Relaxed point defects in GeCd9In14S32 (C2/m)

Each is one defect in a periodic cell, named by the atoms that it adds and removes. Nearby atoms may have rearranged, and its site needn't be the most stable one. Unless it was free, the lattice is the bulk crystal's, which may come from another functional.

One In vacancy (Cd18Ge2In27S64, net moment 1 μB), relaxed in r2SCAN:
111
Lattice="-15.3804 0 -0.0118 -7.6605 7.6992 -10.914 -30.7015 0 -21.8397" pbc="T T T"
S -42.366 7.673 -30.154
S -45.906 7.659 -30.12
In -36.447 5.996 -29.932
Cd -48.018 7.622 -28.745
Cd -40.283 7.627 -28.738
S -44.127 5.608 -27.391
In -46.057 3.839 -27.286
In -38.367 3.871 -27.266
In -34.529 3.891 -27.261
S -36.466 5.693 -27.329
S -40.29 5.644 -27.153
S -32.59 5.62 -27.152
S -42.074 3.847 -24.654
S -46.207 3.804 -24.645
S -38.55 3.827 -24.642
S -34.357 3.822 -24.639
In -40.294 5.757 -24.532
In -32.58 5.768 -24.517
S -30.812 7.682 -24.475
S -34.366 7.683 -24.423
S -26.687 7.692 -24.437
S -38.485 7.675 -24.27
Cd -28.769 4.381 -23.42
Cd -36.455 3.852 -23.215
S -40.453 1.749 -21.974
S -32.582 1.674 -21.937
S -32.645 5.9 -21.919
S -24.814 6.013 -21.871
S -36.44 1.802 -21.757
S -36.608 5.998 -21.774
In -34.516 7.695 -21.827
Ge -23.004 7.68 -21.815
S -28.688 6.009 -21.619
Cd -40.322 3.805 -20.575
Cd -32.683 3.79 -20.596
S -28.786 2.75 -19.73
S -30.642 0.08 -19.355
S -22.922 7.676 -19.354
S -27.007 0.102 -19.282
In -36.508 1.877 -19.164
S -19.344 7.675 -19.203
S -38.292 3.825 -19.051
S -34.699 3.822 -19.054
S -30.421 3.924 -19.124
S -27.162 3.91 -19.084
In -36.494 5.736 -19.142
In -28.797 6.085 -18.964
Cd -24.908 7.684 -17.704
Cd -17.274 7.692 -17.691
S -28.808 1.97 -16.502
S -36.473 2.061 -16.535
S -28.783 5.58 -16.456
S -21.12 5.609 -16.526
In -30.639 3.68 -16.365
In -34.549 3.812 -16.429
In -23.045 3.803 -16.408
S -32.586 5.529 -16.377
S -25.012 5.537 -16.378
S -32.631 1.991 -16.299
S -24.948 2.007 -16.29
In -26.951 3.655 -16.321
Cd -36.497 0.017 -15.051
Cd -21.131 7.652 -15.001
Cd -28.781 0.071 -14.912
S -30.858 3.798 -13.771
S -23.151 3.849 -13.786
S -19.035 3.824 -13.793
In -24.933 5.764 -13.752
In -32.636 1.907 -13.668
S -26.703 3.828 -13.737
In -17.246 5.745 -13.725
In -24.905 1.899 -13.639
S -26.751 7.646 -13.569
S -15.514 7.657 -13.604
S -19.081 7.639 -13.487
S -23.189 7.651 -13.546
Cd -28.795 3.796 -12.294
Cd -21.087 3.946 -12.286
S -17.195 5.702 -11.098
S -17.108 1.682 -10.982
S -25.036 1.835 -11.03
S -24.916 5.899 -11.035
Cd -23.024 0.096 -10.904
In -19.192 0.088 -10.897
Cd -15.328 7.654 -10.94
In -11.568 7.675 -10.939
S -13.572 1.661 -10.832
S -21.021 1.914 -10.798
S -13.354 5.825 -10.808
S -21.188 6.021 -10.808
In -18.988 7.397 -10.814
Ge -7.863 7.483 -10.728
Cd -17.297 3.771 -9.48
Cd -9.563 3.829 -9.499
S -19.303 0.142 -8.261
S -22.918 0.157 -8.227
In -13.439 1.903 -8.173
In -21.133 2.086 -8.213
In -13.449 5.765 -8.209
S -15.206 3.808 -8.061
S -11.662 3.821 -8.076
S -19.355 3.969 -8.047
S -7.511 3.983 -8.04
S -13.445 2.032 -5.555
S -5.738 2.114 -5.546
In -11.517 3.844 -5.461
S -17.276 2.061 -5.346
S -9.617 2.074 -5.325
Cd -5.79 0.01 -4.126
In -17.295 1.836 -2.737
In -9.61 1.843 -2.712
